Relaxed structures: Pnnm In4Se3(100) on P4/nmm NdOBr(001)

1 cell of In4Se3(100) on 4 of NdOBr(001), with [001] along [100]; the film is strained by +4.8% and −0.9% in the plane and −1.1% along its normal. The learned potential PET-MAD placed the film on the substrate, for up to three pairs of terminations. DFT then relaxed up to 6 Å on each side of the interface, with the rest of the substrate held and the rest of the film rigid, and the same atoms of each slab alone.

The interface (24 Br, 32 In, 24 Nd, 24 O and 24 Se atoms), relaxed in r2SCAN+rVV10:
128
Lattice="4.0469 0 0 0 16.1875 0 0 0 60.48" pbc="T T F"
Br 2.022 0.003 7.192
Br 2.022 4.049 7.192
Br 2.022 8.096 7.192
Br 2.022 12.143 7.192
Nd 0.001 2.024 8.82
Nd 0.001 6.071 8.82
Nd 0.001 10.118 8.82
Nd 0.001 14.165 8.82
O 0.004 0.002 10.058
O 2.028 2.025 10.056
O 0.004 4.048 10.058
O 2.028 6.071 10.056
O 0.004 8.095 10.058
O 2.028 10.118 10.056
O 0.004 12.142 10.058
O 2.028 14.165 10.056
Nd 2.025 0.002 11.299
Nd 2.025 4.049 11.299
Nd 2.025 8.096 11.299
Nd 2.025 12.143 11.299
Br 0 2.023 12.833
Br 0 6.07 12.833
Br 0 10.117 12.833
Br 0 14.164 12.833
Br 2.023 0 14.944
Br 2.023 4.047 14.944
Br 2.023 8.094 14.944
Br 2.023 12.141 14.944
Nd 0 2.023 16.459
Nd 0 6.07 16.459
Nd 0 10.117 16.459
Nd 0 14.164 16.459
O 0 0 17.639
O 2.023 2.023 17.639
O 0 4.047 17.639
O 2.023 6.07 17.639
O 0 8.094 17.639
O 2.023 10.117 17.639
O 0 12.141 17.639
O 2.023 14.164 17.639
Nd 2.023 0 18.819
Nd 2.023 4.047 18.819
Nd 2.023 8.094 18.819
Nd 2.023 12.141 18.819
Br 0 2.023 20.333
Br 0 6.07 20.333
Br 0 10.117 20.333
Br 0 14.164 20.333
Br 2.023 0 22.445
Br 2.023 4.047 22.445
Br 2.023 8.094 22.445
Br 2.023 12.141 22.445
Nd 0.002 10.118 23.867
Nd 0.004 6.041 23.994
Nd 0 14.19 23.961
Nd 0.003 2.049 24.083
O 0.004 8.101 25.048
O 2.026 10.128 25.032
O 0.001 12.154 25.068
O 0.001 0.001 25.219
O 2.028 6.047 25.164
O 2.024 14.183 25.159
O 2.027 2.038 25.265
O 0.004 4.05 25.285
Nd 2.028 8.139 26.242
Nd 2.024 12.097 26.242
Nd 2.025 16.165 26.389
Nd 2.029 4.102 26.472
Br 0.007 10.14 27.742
Br 0.015 6.356 27.86
Br 4.035 13.982 27.928
Br 0.008 1.881 28.009
Se 2.049 4.521 29.967
Se 2.032 10.07 30.706
Se 2.007 15.688 30.654
In 0.012 3.168 30.836
In 4.034 13.986 31.036
In 3.297 7.518 31.478
In 0.008 11.255 31.935
In 0.413 1.074 32.63
In 0.143 4.815 33.895
Se 2.146 2.622 34.217
Se 2.067 8.096 34.338
In 0.049 9.941 34.418
Se 2.085 13.434 34.41
In 0.048 15.119 34.357
In 2.089 1.745 36.675
Se 0.064 5.341 36.741
Se 0.064 16.133 36.807
In 2.088 7.048 36.859
Se 0.064 10.8 36.921
In 2.09 13.307 37.336
In 2.089 9.443 38.295
In 2.08 3.377 38.955
In 2.084 15.682 39.925
Se 0.061 2.009 40.322
In 2.086 5.764 40.396
Se 0.061 12.874 40.447
Se 0.063 7.466 40.502
In 2.083 11.074 40.579
In 0.059 2.971 42.784
Se 2.085 4.774 42.927
Se 2.083 15.567 42.869
Se 2.084 10.101 43.039
In 0.06 13.861 42.978
In 0.058 7.598 43.438
In 0.058 11.461 44.406
In 0.069 1.346 45.075
In 0.063 5.228 46.028
Se 2.088 2.708 46.443
In 0.062 15.143 46.513
Se 2.087 8.033 46.559
Se 2.085 13.442 46.628
In 0.065 9.833 46.693
In 2.084 1.774 48.949
Se 0.067 5.433 48.973
Se 0.063 16.133 49.032
In 2.072 7.142 49.059
Se 0.141 10.697 49.122
In 2.176 12.769 49.336
In 2.502 9.15 50.997
In 2.048 3.052 51.462
In 2.81 15.523 52.02
In 2.029 5.827 52.144
In 2.107 11.727 52.138
Se 4.044 7.489 52.723
Se 0.026 1.993 52.767
Se 0.103 12.929 53.224

The strained slab of Pnnm In4Se3(100) alone (32 In and 24 Se atoms), relaxed in r2SCAN+rVV10:
56
Lattice="4.0469 0 0 0 16.1875 0 0 0 38.4" pbc="T T F"
Se 2.131 4.883 7.619
Se 2.06 10.075 8.076
Se 1.993 15.602 8.149
In 0.101 3.694 8.712
In 4.023 13.947 8.765
In 3.322 7.484 8.949
In 0.035 11.147 9.38
In 0.46 1.124 9.929
In 0.123 4.732 11.545
Se 2.13 2.667 11.781
In 0.05 15.273 11.844
Se 2.056 8.086 11.877
In 0.039 9.926 11.928
Se 2.088 13.559 11.928
In 2.077 1.788 14.197
Se 0.052 5.384 14.264
Se 0.052 16.176 14.329
In 2.076 7.09 14.382
Se 0.052 10.843 14.443
In 2.078 13.35 14.857
In 2.077 9.486 15.817
In 2.068 3.42 16.477
In 2.072 15.725 17.447
Se 0.049 2.051 17.844
In 2.074 5.807 17.918
Se 0.051 7.509 18.024
Se 0.049 12.917 17.969
In 2.071 11.117 18.101
In 0.047 3.014 20.306
Se 2.073 4.817 20.45
Se 2.071 15.61 20.391
In 0.048 13.904 20.501
Se 2.072 10.143 20.561
In 0.046 7.641 20.96
In 0.046 11.504 21.928
In 0.057 1.389 22.597
In 0.051 5.271 23.55
Se 2.076 2.751 23.965
In 0.05 15.186 24.035
Se 2.075 8.075 24.081
Se 2.073 13.485 24.15
In 0.053 9.876 24.215
In 2.072 1.816 26.471
Se 0.055 5.475 26.495
In 2.06 7.185 26.581
Se 0.129 10.74 26.644
Se 0.051 16.176 26.554
In 2.164 12.812 26.858
In 2.49 9.192 28.519
In 2.036 3.095 28.983
In 2.798 15.566 29.542
In 2.017 5.87 29.666
In 2.095 11.77 29.66
Se 4.032 7.531 30.245
Se 0.014 2.036 30.289
Se 0.091 12.972 30.746

The interface (24 Br, 32 In, 24 Nd, 24 O and 24 Se atoms), relaxed in r2SCAN+rVV10:
128
Lattice="4.0469 0 0 0 16.1875 0 0 0 60.48" pbc="T T F"
Br 2.022 0.003 7.067
Br 2.022 4.049 7.067
Br 2.022 8.096 7.067
Br 2.022 12.143 7.067
Nd 0.001 2.024 8.695
Nd 0.001 6.071 8.695
Nd 0.001 10.118 8.695
Nd 0.001 14.165 8.695
O 0.004 0.002 9.933
O 2.028 2.025 9.931
O 0.004 4.048 9.933
O 2.028 6.071 9.931
O 0.004 8.095 9.933
O 2.028 10.118 9.931
O 0.004 12.142 9.933
O 2.028 14.165 9.931
Nd 2.025 0.002 11.174
Nd 2.025 4.049 11.174
Nd 2.025 8.096 11.174
Nd 2.025 12.143 11.174
Br 0 2.023 12.708
Br 0 6.07 12.708
Br 0 10.117 12.708
Br 0 14.164 12.708
Br 2.023 0 14.819
Br 2.023 4.047 14.819
Br 2.023 8.094 14.819
Br 2.023 12.141 14.819
Nd 0 2.023 16.334
Nd 0 6.07 16.334
Nd 0 10.117 16.334
Nd 0 14.164 16.334
O 0 0 17.514
O 2.023 2.023 17.514
O 0 4.047 17.514
O 2.023 6.07 17.514
O 0 8.094 17.514
O 2.023 10.117 17.514
O 0 12.141 17.514
O 2.023 14.164 17.514
Nd 2.023 0 18.694
Nd 2.023 4.047 18.694
Nd 2.023 8.094 18.694
Nd 2.023 12.141 18.694
Br 0 2.023 20.208
Br 0 6.07 20.208
Br 0 10.117 20.208
Br 0 14.164 20.208
Br 2.023 0 22.32
Br 2.023 4.047 22.32
Br 2.023 8.094 22.32
Br 2.023 12.141 22.32
Nd 0 2.035 23.84
Nd 4.046 6.082 23.838
Nd 0 10.116 23.845
Nd 0.001 14.171 23.864
O 0 0.003 25.041
O 2.023 2.029 25.009
O 4.046 4.057 24.999
O 2.023 6.084 25.007
O 0 8.105 25.022
O 2.024 10.12 25.021
O 0.001 12.148 25.032
O 2.025 14.173 25.059
Nd 2.024 0.038 26.21
Nd 2.023 4.067 26.194
Nd 2.023 8.089 26.212
Nd 2.024 12.123 26.204
Br 4.044 2.072 27.747
Br 4.043 6.079 27.758
Br 0.002 10.137 27.799
Br 0.007 14.156 27.868
In 0.071 13.121 30.893
In 0.081 1.351 31.232
Se 2.096 8.86 31.429
In 0.083 5.673 31.488
Se 2.104 3.497 31.608
In 0.072 10.442 31.588
Se 2.095 14.662 31.608
Se 0.071 11.688 34.036
In 2.095 13.477 34.096
Se 0.076 0.979 34.174
In 2.099 2.697 34.17
Se 0.073 6.381 34.285
In 2.095 8.61 34.662
In 2.098 5.048 35.664
In 2.088 15.169 36.325
In 2.092 11.287 37.294
Se 0.069 13.8 37.691
In 2.094 1.369 37.766
Se 0.069 8.478 37.816
Se 0.071 3.07 37.872
In 2.091 6.678 37.949
Se 2.092 11.171 40.238
In 0.067 14.763 40.153
Se 2.093 0.379 40.297
In 0.068 9.465 40.348
Se 2.093 5.705 40.408
In 0.066 3.203 40.808
In 0.066 7.066 41.776
In 0.077 13.138 42.445
In 0.071 0.833 43.398
Se 2.096 14.5 43.812
Se 2.096 3.637 43.928
In 0.07 10.748 43.883
Se 2.093 9.046 43.997
In 0.073 5.438 44.062
Se 0.072 0.946 46.347
In 2.097 13.537 46.281
Se 0.072 11.737 46.413
In 2.096 2.652 46.465
Se 0.072 6.404 46.527
In 2.098 8.912 46.941
In 2.098 5.048 47.9
In 2.088 15.169 48.561
In 2.093 11.579 49.535
Se 0.068 13.786 49.884
In 2.087 1.333 50.046
Se 0.065 3.036 50.06
In 2.075 6.705 50.147
Se 0.055 8.498 50.141
In 0.057 9.793 52.524
Se 2.084 0.446 52.558
Se 2.069 5.59 52.618
Se 2.081 11.385 52.633
In 0.066 14.482 52.753
In 0.059 2.576 53.1
In 0.044 7.117 53.408

The strained slab of Pnnm In4Se3(100) alone (32 In and 24 Se atoms), relaxed in r2SCAN+rVV10:
56
Lattice="4.0469 0 0 0 16.1875 0 0 0 35.84" pbc="T T F"
In 0.071 13.103 6.784
In 0.073 1.496 6.893
In 0.073 5.729 7.207
Se 2.095 8.843 7.324
In 0.072 10.412 7.419
Se 2.095 14.69 7.393
Se 2.096 3.585 7.455
Se 0.072 11.765 9.819
Se 0.073 0.992 9.889
In 2.095 13.552 9.881
In 2.096 2.71 9.97
Se 0.076 6.402 10.061
In 2.098 8.609 10.493
In 2.102 5.079 11.457
In 2.092 15.201 12.117
In 2.096 11.319 13.087
Se 0.073 13.832 13.484
In 2.098 1.4 13.559
Se 0.073 8.51 13.609
Se 0.075 3.102 13.664
In 2.095 6.71 13.741
In 0.071 14.795 15.946
Se 2.096 11.203 16.031
Se 2.097 0.41 16.09
In 0.072 9.497 16.141
Se 2.097 5.737 16.201
In 0.07 3.234 16.6
In 0.07 7.098 17.568
In 0.081 13.17 18.237
In 0.075 0.865 19.19
Se 2.1 14.531 19.605
Se 2.1 3.669 19.721
In 0.074 10.779 19.675
Se 2.097 9.078 19.79
In 0.077 5.469 19.855
Se 0.076 0.977 22.14
In 2.101 13.569 22.073
Se 0.076 11.769 22.205
In 2.1 2.684 22.258
Se 0.076 6.436 22.319
In 2.102 8.943 22.734
In 2.102 5.079 23.693
In 2.092 15.201 24.354
In 2.097 11.611 25.328
Se 0.071 13.818 25.676
In 2.091 1.365 25.838
Se 0.069 3.068 25.853
In 2.079 6.736 25.94
Se 0.059 8.53 25.934
In 0.061 9.824 28.317
Se 2.088 0.478 28.35
Se 2.073 5.622 28.411
Se 2.085 11.417 28.426
In 0.07 14.514 28.545
In 0.062 2.607 28.893
In 0.048 7.148 29.2

The interface (24 Br, 32 In, 24 Nd, 24 O and 24 Se atoms), relaxed in r2SCAN+rVV10:
128
Lattice="4.0469 0 0 0 16.1875 0 0 0 60.48" pbc="T T F"
Br 2.022 0.003 6.611
Br 2.022 4.049 6.611
Br 2.022 8.096 6.611
Br 2.022 12.143 6.611
Nd 0.001 2.024 8.239
Nd 0.001 6.071 8.239
Nd 0.001 10.118 8.239
Nd 0.001 14.165 8.239
O 0.004 0.002 9.477
O 2.028 2.025 9.475
O 0.004 4.048 9.477
O 2.028 6.071 9.475
O 0.004 8.095 9.477
O 2.028 10.118 9.475
O 0.004 12.142 9.477
O 2.028 14.165 9.475
Nd 2.025 0.002 10.717
Nd 2.025 4.049 10.717
Nd 2.025 8.096 10.717
Nd 2.025 12.143 10.717
Br 0 2.023 12.251
Br 0 6.07 12.251
Br 0 10.117 12.251
Br 0 14.164 12.251
Br 2.023 0 14.363
Br 2.023 4.047 14.363
Br 2.023 8.094 14.363
Br 2.023 12.141 14.363
Nd 0 2.023 15.878
Nd 0 6.07 15.878
Nd 0 10.117 15.878
Nd 0 14.164 15.878
O 0 0 17.058
O 2.023 2.023 17.058
O 0 4.047 17.058
O 2.023 6.07 17.058
O 0 8.094 17.058
O 2.023 10.117 17.058
O 0 12.141 17.058
O 2.023 14.164 17.058
Nd 2.023 0 18.238
Nd 2.023 4.047 18.238
Nd 2.023 8.094 18.238
Nd 2.023 12.141 18.238
Br 0 2.023 19.752
Br 0 6.07 19.752
Br 0 10.117 19.752
Br 0 14.164 19.752
Br 2.023 0 21.864
Br 2.023 4.047 21.864
Br 2.023 8.094 21.864
Br 2.023 12.141 21.864
Nd 4.046 2.024 23.404
Nd 0 6.06 23.39
Nd 0 10.109 23.374
Nd 4.046 14.174 23.373
O 0 12.132 24.538
O 2.023 14.168 24.544
O 4.046 0 24.57
O 2.023 2.024 24.581
O 4.046 4.047 24.58
O 2.023 6.066 24.565
O 0 8.092 24.566
O 2.023 10.107 24.567
Nd 2.023 8.081 25.738
Nd 2.023 12.148 25.709
Nd 2.023 4.048 25.767
Nd 2.022 16.18 25.757
Br 4.045 2.016 27.339
Br 0 6.094 27.332
Br 4.044 14.113 27.276
Br 0.001 10.138 27.39
In 1.947 15.93 30.184
In 1.942 3.874 30.52
In 1.899 11.271 30.573
Se 3.924 12.882 30.822
Se 3.965 1.776 31.02
Se 3.942 7.016 31.003
In 1.919 8.634 31.34
Se 1.925 15.241 33.144
In 3.949 0.809 33.443
Se 1.923 4.399 33.431
In 3.945 6.077 33.615
Se 1.923 9.819 33.714
In 3.936 12.881 33.89
In 3.948 8.494 35.045
In 3.939 2.428 35.706
In 3.943 14.733 36.675
Se 1.919 1.059 37.073
In 3.945 4.815 37.147
Se 1.92 11.925 37.197
Se 1.921 6.517 37.253
In 3.942 10.125 37.33
In 1.918 2.022 39.534
Se 3.942 14.618 39.619
Se 3.943 3.825 39.678
In 1.919 12.912 39.729
Se 3.943 9.151 39.79
In 1.917 6.649 40.189
In 1.917 10.512 41.157
In 1.927 0.397 41.826
In 1.921 4.279 42.779
Se 3.946 1.759 43.193
Se 3.946 7.084 43.309
In 1.921 14.194 43.264
In 1.924 8.884 43.443
Se 3.944 12.493 43.378
In 3.948 0.796 45.662
Se 1.923 4.392 45.728
In 3.946 6.098 45.846
Se 1.923 15.184 45.794
Se 1.923 9.851 45.908
In 3.948 12.358 46.322
In 3.948 8.494 47.282
In 3.939 2.428 47.942
In 3.943 14.824 49.115
Se 1.905 11.961 49.179
Se 1.917 1.166 49.338
In 3.933 4.81 49.377
Se 1.912 6.533 49.443
In 3.925 10.166 49.517
In 1.907 12.121 51.833
In 1.904 2.015 51.984
Se 3.924 3.98 51.958
Se 3.923 10.248 52.158
Se 3.943 14.057 52.169
In 1.905 6.44 52.358
In 1.918 15.653 53.856

The strained slab of Pnnm In4Se3(100) alone (32 In and 24 Se atoms), relaxed in r2SCAN+rVV10:
56
Lattice="4.0469 0 0 0 16.1875 0 0 0 38.4" pbc="T T F"
In 1.919 15.725 7.415
In 1.92 3.787 7.759
In 1.919 11.218 7.788
Se 3.942 12.828 7.955
Se 3.943 1.652 8.137
Se 3.944 6.935 8.164
In 1.921 8.558 8.487
Se 1.919 15.185 10.429
In 3.942 0.782 10.595
Se 1.921 4.356 10.672
In 3.944 6.041 10.797
Se 1.923 9.776 10.853
In 3.941 12.865 11.075
In 3.948 8.473 12.201
In 3.938 2.407 12.862
In 3.942 14.712 13.831
Se 1.919 1.038 14.229
In 3.944 4.793 14.303
Se 1.921 6.495 14.409
Se 1.919 11.903 14.354
In 3.941 10.103 14.486
In 1.917 2.001 16.691
Se 3.943 3.804 16.834
Se 3.942 14.596 16.775
Se 3.943 9.13 16.946
In 1.918 12.89 16.885
In 1.916 6.627 17.345
In 1.916 10.491 18.313
In 1.927 0.375 18.982
In 1.921 4.258 19.935
Se 3.946 1.737 20.349
In 1.92 14.172 20.42
Se 3.946 7.062 20.466
Se 3.943 12.471 20.534
In 1.923 8.862 20.6
In 3.947 0.774 22.818
Se 1.922 4.37 22.884
Se 1.922 15.162 22.95
In 3.946 6.077 23.002
Se 1.922 9.829 23.064
In 3.948 12.336 23.479
In 3.948 8.473 24.438
In 3.938 2.407 25.098
Se 1.904 11.939 26.335
In 3.942 14.802 26.271
Se 1.917 1.144 26.494
In 3.932 4.788 26.533
Se 1.912 6.511 26.599
In 3.924 10.145 26.673
In 1.906 12.099 28.989
In 1.904 1.993 29.14
Se 3.924 3.959 29.114
Se 3.923 10.226 29.314
Se 3.943 14.036 29.325
In 1.904 6.418 29.514
In 1.918 15.632 31.012
